Relaxed structures from a DFT study of gaseous CoF(CO); name: carbonylfluorocobalt

They can include metastable forms and fragments. An ion may have rearranged or come apart. Learned potentials proposed many of the starting structures.

The neutral form of CoF(CO) (1 C, 1 Co, 1 F and 1 O atoms, triplet), relaxed in ωB97X-D3(BJ):
4
pbc="F F F"
Co -0.497 -0.495 -0.22
F -1.708 -1.7 -0.746
C 0.719 0.715 0.313
O 1.486 1.48 0.653

The cation of CoF(CO) (1 C, 1 Co, 1 F and 1 O atoms, charge +1, quartet), relaxed in ωB97X-D3(BJ):
4
pbc="F F F"
Co -0.454 -0.719 -0.292
F -1.33 -2.067 -0.836
C 0.61 0.949 0.384
O 1.174 1.836 0.744

The anion of CoF(CO) (1 C, 1 Co, 1 F and 1 O atoms, charge -1, doublet), relaxed in ωB97X-D3(BJ):
4
pbc="F F F"
Co -0.455 -0.453 -0.201
F -1.697 -1.693 -0.739
C 0.679 0.676 0.295
O 1.474 1.47 0.645
